Relaxed crystal structures

HfSnS4 (P2/m), relaxed in HSE06+D3:
{"group": "P2/m", "cell": {"a": 6.308, "b": 3.602, "c": 5.727, "beta": 88.79}, "sites": [["Sn", "1a", 0, 0, 0], ["Hf", "1e", 0.5, 0.5, 0], ["S", "2m", 0.3348, 0, 0.2547], ["S", "2n", 0.8327, 0.5, 0.2522]]}

PtSnS4 (P2/m), relaxed in HSE06+D3:
{"group": "P2/m", "cell": {"a": 6.161, "b": 3.578, "c": 5.323, "beta": 90.69}, "sites": [["Sn", "1a", 0, 0, 0], ["Pt", "1e", 0.5, 0.5, 0], ["S", "2m", 0.3542, 0, 0.2387], ["S", "2n", 0.8162, 0.5, 0.2611]]}

GaSnS3 (P-3m1), relaxed in HSE06+D3:
{"group": "P-3m1", "cell": {"a": 3.606, "c": 19.021}, "sites": [["Ga", "2c", 0, 0, 0.0639], ["Sn", "2c", 0, 0, 0.3486], ["S", "2d", "1/3", "2/3", 0.1189], ["S", "2d", "1/3", "2/3", 0.728], ["S", "2d", "1/3", "2/3", 0.4253]]}

PtSn2S6 (P-31m), relaxed in HSE06+D3:
{"group": "P-31m", "cell": {"a": 6.196, "c": 5.608}, "sites": [["Pt", "1a", 0, 0, 0], ["Sn", "2c", "1/3", "2/3", 0], ["S", "6k", 0.3117, 0, 0.2452]]}

PdSn2S6 (P-31m), relaxed in HSE06+D3:
{"group": "P-31m", "cell": {"a": 6.169, "c": 5.62}, "sites": [["Pd", "1a", 0, 0, 0], ["Sn", "2c", "1/3", "2/3", 0], ["S", "6k", 0.3128, 0, 0.2465]]}

PtSn3S8 (P-3m1), relaxed in HSE06+D3:
{"group": "P-3m1", "cell": {"a": 7.19, "c": 5.525}, "sites": [["Pt", "1a", 0, 0, 0], ["Sn", "3e", 0.5, 0, 0], ["S", "6i", 0.157, 0.843, 0.2456], ["S", "2d", "1/3", "2/3", 0.7306]]}

PtSn3S8 (P-3m1), relaxed in optB88-vdW:
{"group": "P-3m1", "cell": {"a": 7.364, "c": 5.685}, "sites": [["Pt", "1a", 0, 0, 0], ["Sn", "3e", 0.5, 0, 0], ["S", "6i", 0.1564, 0.8436, 0.2438], ["S", "2d", "1/3", "2/3", 0.7324]]}

Sn3GeS8 (P-3m1), relaxed in HSE06+D3:
{"group": "P-3m1", "cell": {"a": 7.132, "c": 5.729}, "sites": [["Ge", "1a", 0, 0, 0], ["Sn", "3e", 0.5, 0, 0], ["S", "6i", 0.1591, 0.8409, 0.2469], ["S", "2d", "1/3", "2/3", 0.7431]]}

PtSn3Se2S6 (P-3m1), relaxed in HSE06+D3:
{"group": "P-3m1", "cell": {"a": 7.263, "c": 5.555}, "sites": [["Pt", "1a", 0, 0, 0], ["Sn", "3e", 0.5, 0, 0], ["S", "6i", 0.1568, 0.8432, 0.2414], ["Se", "2d", "1/3", "2/3", 0.7039]]}

PtSn3S8 (P2/m), relaxed in HSE06+D3:
{"group": "P2/m", "cell": {"a": 6.215, "b": 7.182, "c": 5.606, "beta": 89.08}, "sites": [["Pt", "1a", 0, 0, 0], ["Sn", "1b", 0, 0.5, 0], ["Sn", "2j", 0.5, 0.2491, 0], ["S", "2m", 0.3081, 0, 0.2442], ["S", "2n", 0.335, 0.5, 0.2634], ["S", "4o", 0.8401, 0.2344, 0.2433]]}

PtSn3S8 (P4332), relaxed in HSE06+D3:
{"group": "P4_332", "cell": {"a": 10.096}, "sites": [["Pt", "4b", 0.625, 0.625, 0.625], ["Sn", "12d", 0.125, 0.3743, 0.8757], ["S", "8c", 0.3732, 0.3732, 0.3732], ["S", "24e", 0.1222, 0.8745, 0.1406]]}
